Relaxed point defects in K3NO4 (Pnma)

Each is one defect in a periodic cell, named by the atoms that it adds and removes. Nearby atoms may have rearranged, and its site needn't be the most stable one. Unless it was free, the lattice is the bulk crystal's, which may come from another functional.

K in place of one O atom (K25N8O31, charge +3), loosely relaxed in r2SCAN:
64
Lattice="0 7.9334 -5.6808 0 7.9334 5.6808 10.857 0 0" pbc="T T T"
K 3.739 7.717 -4.985
O 1.05 7.139 -4.833
K 9.443 8.115 -4.109
N 1.123 6.021 -4.021
O 6.212 7.153 -3.883
K 6.249 9.801 -3.743
O 2.323 6.056 -3.31
O 0.052 6.025 -3.114
O 10.598 9.965 -2.472
O 8.332 9.788 -2.293
K 7.983 6.511 -2.146
K 4.517 6.016 -2.039
O 4.166 3.281 -1.907
O 4.395 11.058 -1.895
K 1.48 3.95 -1.817
K 1.362 7.966 -1.776
K 1.401 11.955 -1.724
O 4.587 8.89 -1.638
N 9.546 9.836 -1.58
N 4.017 9.981 -1.361
K 7.179 12.09 -1.279
N 4.071 2.063 -1.222
O 9.688 8.648 -0.861
O 9.623 3.16 -0.769
K 6.95 3.871 -0.784
O 9.526 10.926 -0.724
K 10.038 13.951 -0.7
O 2.915 2.038 -0.489
K 10.299 5.863 -0.501
O 3.057 9.996 -0.53
O 5.165 1.948 -0.366
K 7.13 8.653 -0.175
O 5.605 13.686 0.14
O 5.756 6.221 0.168
O 7.969 6.083 0.556
O 7.801 13.948 0.652
K 0.771 2.106 0.759
K 0.684 9.905 0.783
K 3.912 4.179 0.854
O 1.277 4.786 0.942
O 1.264 7.094 0.914
O 1.074 12.779 0.903
K 3.815 7.852 1.145
N 6.726 6.084 1.164
K 3.715 12.094 1.196
N 6.51 13.878 1.158
N 1.311 5.938 1.713
K 9.29 4.022 1.84
O 6.532 4.884 1.85
K 9.279 11.946 1.777
O 6.634 7.165 2.042
K 9.378 7.875 1.998
O 6.433 12.81 2.061
K 6.095 10.146 2.375
O 2.476 5.949 2.456
O 0.214 5.943 2.573
O 10.594 10.031 3.152
O 8.341 10.003 3.387
K 4.688 6.076 3.507
O 4.087 8.922 3.564
K 1.46 8.065 3.869
N 9.554 9.986 4.066
K 6.978 8.007 4.652
O 9.651 8.806 4.789

K in place of one O atom (K25N8O31, charge -1), loosely relaxed in r2SCAN:
64
Lattice="0 7.9334 -5.6808 0 7.9334 5.6808 10.857 0 0" pbc="T T T"
O 1.202 7.072 -4.754
K 3.877 7.891 -4.708
N 1.309 5.927 -3.971
K 9.329 7.878 -3.781
O 6.667 7.103 -3.676
K 6.248 9.851 -3.628
O 2.552 5.927 -3.321
O 0.312 5.928 -2.995
O 10.572 10.022 -2.479
K 1.701 3.474 -2.348
O 8.325 9.939 -2.288
K 4.85 5.962 -2.209
K 1.64 8.312 -2.203
O 4.375 3.108 -2.038
O 4.355 8.801 -2.017
O 4.37 11.097 -1.923
K 1.577 11.9 -1.871
N 9.513 9.938 -1.576
N 4.252 1.953 -1.248
N 4.233 9.925 -1.197
K 6.957 3.902 -0.999
K 6.962 7.999 -0.968
K 6.959 11.868 -1.014
O 9.608 8.749 -0.853
O 9.508 3.065 -0.779
O 9.542 11.046 -0.73
O 3.035 1.966 -0.606
K 10.095 6.018 -0.618
O 2.999 9.915 -0.565
K 10.126 13.861 -0.646
K 2.383 5.78 -0.458
O 5.275 1.95 -0.299
O 5.235 9.89 -0.232
O 5.531 5.921 0.321
O 5.666 13.902 0.313
K 0.677 1.914 0.544
O 7.803 5.945 0.525
O 7.928 13.886 0.525
K 0.686 9.902 0.613
K 3.917 11.972 0.932
O 1.201 12.715 0.923
K 3.866 8.005 1.148
K 3.975 3.782 1.216
N 6.608 5.949 1.232
O 1.064 7.469 1.154
N 6.738 13.889 1.212
N 1.099 6.127 1.674
K 9.289 4.06 1.864
K 9.253 7.866 1.887
K 9.306 11.965 1.932
O 6.546 4.817 2.037
O 6.521 7.104 1.992
O 6.651 12.735 1.99
K 6.219 9.931 2.068
O 2.413 5.972 2.267
O 0.144 6.013 2.696
O 10.545 9.859 3.221
O 8.295 9.878 3.363
K 4.612 5.953 3.569
O 4.359 8.742 3.652
K 1.547 7.962 3.844
N 9.469 9.865 4.103
K 6.958 7.928 4.619
O 9.52 8.704 4.879

K in place of one O atom (K25N8O31, charge +2, atomic moments summing to 0.8 μB), loosely relaxed in r2SCAN:
64
Lattice="0 7.9334 -5.6808 0 7.9334 5.6808 10.857 0 0" pbc="T T T"
K 3.76 7.781 -4.871
O 1.043 7.143 -4.842
K 9.411 8.128 -4.121
N 1.118 6.026 -4.024
O 6.297 7.175 -3.853
K 6.124 9.804 -3.591
O 2.32 6.049 -3.325
O 0.05 6.05 -3.107
O 10.591 9.954 -2.475
O 8.326 9.786 -2.315
K 8.056 6.461 -2.166
K 4.533 6.053 -2.039
O 4.213 3.266 -1.903
K 1.523 3.952 -1.846
K 1.457 8.024 -1.773
O 4.422 11.09 -1.803
K 1.508 11.898 -1.755
O 4.52 8.817 -1.612
N 9.53 9.834 -1.59
N 3.805 9.942 -1.492
N 4.102 2.058 -1.201
K 7.06 12.006 -1.218
O 9.655 8.654 -0.859
O 9.629 3.172 -0.781
K 6.931 3.85 -0.763
O 9.507 10.933 -0.743
K 10.04 13.9 -0.735
O 2.921 2.044 -0.498
K 10.334 5.877 -0.495
O 3.002 9.991 -0.419
O 5.166 1.954 -0.308
K 6.985 8.593 -0.311
O 5.745 6.154 0.204
O 5.612 13.773 0.16
O 7.969 6.076 0.53
O 7.827 13.945 0.62
K 0.779 2.116 0.767
K 0.69 9.914 0.751
O 1.301 4.796 0.938
O 1.254 7.106 0.922
O 1.049 12.785 0.905
K 3.933 4.134 0.96
K 3.82 7.889 1.091
K 3.731 12.093 1.081
N 6.739 6.07 1.176
N 6.543 13.911 1.155
N 1.317 5.952 1.715
K 9.293 11.941 1.746
K 9.274 4.026 1.868
O 6.596 4.887 1.895
O 6.647 7.176 2.023
K 9.364 7.894 1.951
O 6.451 12.82 2.037
K 6.085 10.143 2.303
O 2.477 5.979 2.455
O 0.219 5.934 2.574
O 10.598 10.044 3.14
O 8.34 10.023 3.374
K 4.705 6.035 3.513
O 4.143 8.908 3.602
K 1.477 8.068 3.864
N 9.557 9.998 4.052
K 6.96 8.019 4.647
O 9.654 8.819 4.775

N in place of one O atom (K24N9O31, charge +1), loosely relaxed in r2SCAN:
64
Lattice="0 7.9334 -5.6808 0 7.9334 5.6808 10.857 0 0" pbc="T T T"
O 1.287 7.054 -4.966
K 3.925 7.871 -4.632
N 1.308 5.921 -4.151
K 9.279 7.96 -3.935
O 6.71 7.097 -3.584
K 6.157 9.896 -3.542
O 2.476 5.923 -3.409
O 0.213 5.962 -3.3
O 10.627 9.95 -2.602
O 8.367 10.009 -2.4
K 4.685 5.946 -2.106
O 4.272 3.156 -1.959
K 1.568 7.995 -1.98
O 4.297 8.733 -1.959
O 4.201 11.022 -1.959
K 1.529 3.905 -1.937
N 9.553 9.975 -1.691
K 1.553 11.729 -1.657
K 9.509 5.961 -1.344
N 4.17 2.008 -1.191
N 4.172 9.871 -1.174
K 6.968 3.865 -0.962
K 6.941 8.034 -1.004
K 6.997 11.84 -0.98
O 9.815 3.112 -0.851
O 9.588 8.845 -0.91
O 9.672 11.126 -0.909
K 10.115 13.875 -0.703
O 2.966 2.037 -0.479
O 2.975 9.816 -0.468
O 5.225 1.958 -0.283
O 5.23 9.921 -0.262
O 0.449 6.93 0.18
O 5.622 5.949 0.321
O 5.678 13.85 0.458
O 7.858 5.955 0.554
K 0.694 9.79 0.638
O 7.933 13.881 0.567
K 0.773 1.822 0.737
N 1.585 6.51 0.691
O 1.243 12.691 0.772
K 3.883 11.908 1.05
K 4.007 3.993 1.058
K 4.03 7.895 1.102
N 6.66 5.943 1.242
N 6.768 13.875 1.321
K 9.35 11.861 1.708
K 9.263 4.061 1.766
K 9.231 7.844 1.79
N 1.47 6.032 1.892
O 6.582 4.786 2.019
O 6.576 7.081 2.048
O 6.745 12.744 2.131
K 6.216 9.964 2.163
O 2.575 5.731 2.537
O 0.33 5.913 2.521
O 10.686 9.856 3.088
O 8.447 9.932 3.399
K 4.785 5.914 3.729
O 4.209 8.801 3.693
K 1.622 8.017 3.944
N 9.665 9.891 4.041
K 7.016 7.984 4.697
O 9.741 8.744 4.825

N in place of one O atom (K24N9O31, charge +3), loosely relaxed in r2SCAN:
64
Lattice="0 7.9334 -5.6808 0 7.9334 5.6808 10.857 0 0" pbc="T T T"
O 1.169 7.085 -4.877
K 3.876 7.871 -4.71
N 1.256 5.954 -4.088
K 9.313 7.903 -3.889
O 6.572 7.077 -3.644
K 6.261 9.918 -3.633
O 2.445 5.969 -3.391
O 0.201 5.95 -3.188
O 10.649 9.918 -2.513
O 8.418 9.915 -2.271
K 4.64 5.924 -2.081
O 4.215 8.758 -2.069
O 4.219 11.062 -2.067
O 4.266 3.119 -2.05
K 1.557 3.923 -1.821
K 1.485 7.946 -1.791
K 1.499 11.883 -1.798
N 9.618 9.92 -1.587
N 4.178 1.979 -1.267
N 4.125 9.909 -1.311
K 7.101 7.889 -1.08
K 7.103 11.941 -1.068
K 6.994 3.926 -1.034
O 9.694 3.123 -0.808
O 9.712 8.788 -0.8
O 9.71 11.064 -0.814
K 10.077 5.928 -0.748
K 10.078 13.897 -0.745
O 2.987 1.978 -0.58
O 2.973 9.909 -0.571
N 5.252 9.919 -0.553
O 5.228 1.986 -0.359
O 5.646 5.952 0.318
O 5.645 13.881 0.315
O 7.885 5.934 0.571
O 7.884 13.906 0.572
K 0.799 1.985 0.751
O 1.17 4.808 0.809
O 1.18 7.084 0.811
K 0.78 9.923 0.77
O 1.184 12.741 0.818
K 3.87 4.03 0.962
K 3.876 7.866 1.069
K 3.867 11.974 1.054
N 6.683 5.951 1.239
N 6.68 13.885 1.237
N 1.256 5.944 1.592
K 9.311 3.999 1.796
K 9.306 7.888 1.813
K 9.302 11.947 1.819
O 6.58 4.818 2.031
O 6.586 7.096 2.011
O 6.587 12.733 2.004
K 6.23 9.918 2.094
O 2.447 5.941 2.288
O 0.203 5.946 2.493
O 10.66 9.919 3.191
O 8.422 9.913 3.401
K 4.643 5.966 3.595
O 4.274 8.773 3.636
K 1.554 7.974 3.867
N 9.609 9.918 4.093
K 6.986 7.968 4.632
O 9.696 8.78 4.876

N in place of one O atom (K24N9O31, charge -1), loosely relaxed in r2SCAN:
64
Lattice="0 7.9334 -5.6808 0 7.9334 5.6808 10.857 0 0" pbc="T T T"
O 1.121 7.008 -4.885
K 3.847 7.799 -4.655
N 1.208 5.809 -4.161
K 9.328 7.872 -3.85
O 6.631 7.234 -3.69
O 6.709 4.956 -3.495
O 2.408 5.755 -3.502
K 6.133 9.967 -3.356
O 0.155 5.784 -3.221
O 10.718 9.933 -2.557
N 3.744 9.465 -2.375
O 8.47 9.929 -2.365
K 4.628 5.815 -2.113
O 4.25 3.113 -1.94
K 1.298 7.802 -1.943
O 3.757 8.19 -1.934
O 3.795 11.579 -1.882
K 1.319 12.062 -1.924
K 1.564 3.879 -1.805
N 9.641 9.932 -1.656
N 3.514 10.323 -1.455
N 4.172 1.977 -1.139
K 7.011 8.003 -0.982
K 7.01 11.837 -0.96
K 6.986 3.909 -0.939
O 9.733 8.787 -0.87
O 9.73 11.076 -0.871
O 9.831 3.128 -0.801
K 10.012 5.866 -0.8
K 10.01 13.964 -0.806
O 2.968 1.988 -0.457
O 5.222 1.992 -0.221
O 5.755 9.916 -0.009
O 5.651 5.985 0.413
O 5.666 13.862 0.405
O 7.911 5.915 0.568
K 0.868 9.929 0.617
O 7.919 13.93 0.583
O 1.098 7.174 0.668
O 1.079 12.652 0.68
K 0.846 1.981 0.806
O 1.134 4.886 0.796
K 4.035 8.103 0.782
K 4.084 11.762 0.862
K 3.845 4.076 1.056
N 6.724 5.893 1.298
N 6.727 13.956 1.304
N 1.224 6.087 1.515
K 9.236 7.991 1.713
K 9.226 11.842 1.722
K 9.329 4.045 1.825
O 6.629 4.686 1.991
O 2.426 6.137 2.176
O 6.715 6.958 2.18
K 6.25 9.86 2.329
O 0.169 6.117 2.451
O 10.689 9.915 3.103
O 8.465 9.913 3.497
K 4.634 6.06 3.556
O 4.249 8.75 3.775
K 1.57 8.015 3.876
N 9.696 9.916 4.098
K 6.989 8.004 4.775
O 9.833 8.776 4.884

N in place of one O atom (K24N9O31, charge -2, atomic moments summing to 0.8 μB), loosely relaxed in r2SCAN:
64
Lattice="0 7.9334 -5.6808 0 7.9334 5.6808 10.857 0 0" pbc="T T T"
O 1.077 6.996 -4.913
K 3.829 7.823 -4.665
K 9.34 7.895 -3.867
O 6.671 7.25 -3.678
O 2.398 5.699 -3.592
O 6.781 4.99 -3.418
O 0.148 5.778 -3.225
K 5.84 9.923 -2.85
O 10.66 9.922 -2.588
N 3.303 9.513 -2.496
O 8.413 9.913 -2.376
K 4.602 5.832 -2.15
O 3.809 8.208 -2.065
O 4.297 3.114 -1.97
K 1.339 7.795 -1.979
K 1.321 12.062 -1.99
K 1.582 3.89 -1.822
O 3.784 11.611 -1.822
N 9.595 9.919 -1.686
N 3.252 10.325 -1.426
N 4.189 1.986 -1.156
K 7.081 7.919 -0.978
K 6.96 3.889 -0.881
O 9.714 8.771 -0.898
O 9.706 11.065 -0.899
K 7.067 11.886 -0.944
K 9.989 13.972 -0.873
O 9.906 3.133 -0.795
K 10.019 5.885 -0.818
O 2.975 2.01 -0.506
O 5.21 2.004 -0.21
O 5.972 9.889 0.026
O 5.66 6.008 0.501
K 0.902 9.951 0.51
O 5.681 13.838 0.477
O 7.927 5.895 0.606
O 1.092 7.205 0.629
K 4.078 8.193 0.612
O 0.975 12.653 0.636
O 7.947 13.927 0.602
O 1.146 4.919 0.75
K 4.155 11.669 0.797
K 0.954 1.96 0.886
K 3.862 4.031 1.13
N 6.762 13.966 1.349
N 6.749 5.87 1.363
N 1.231 6.12 1.471
N 1.174 13.723 1.48
K 9.251 8.031 1.692
K 9.251 11.826 1.711
K 9.325 3.987 1.803
O 6.649 4.648 2.015
O 2.431 6.183 2.131
O 6.79 6.907 2.281
O 0.163 6.146 2.398
K 6.306 9.818 2.373
O 10.706 9.92 3.076
O 8.499 9.92 3.547
K 4.61 6.059 3.559
O 4.281 8.747 3.771
K 1.585 8.027 3.853
N 9.751 9.923 4.111
K 6.971 8.037 4.867
O 9.907 8.783 4.889
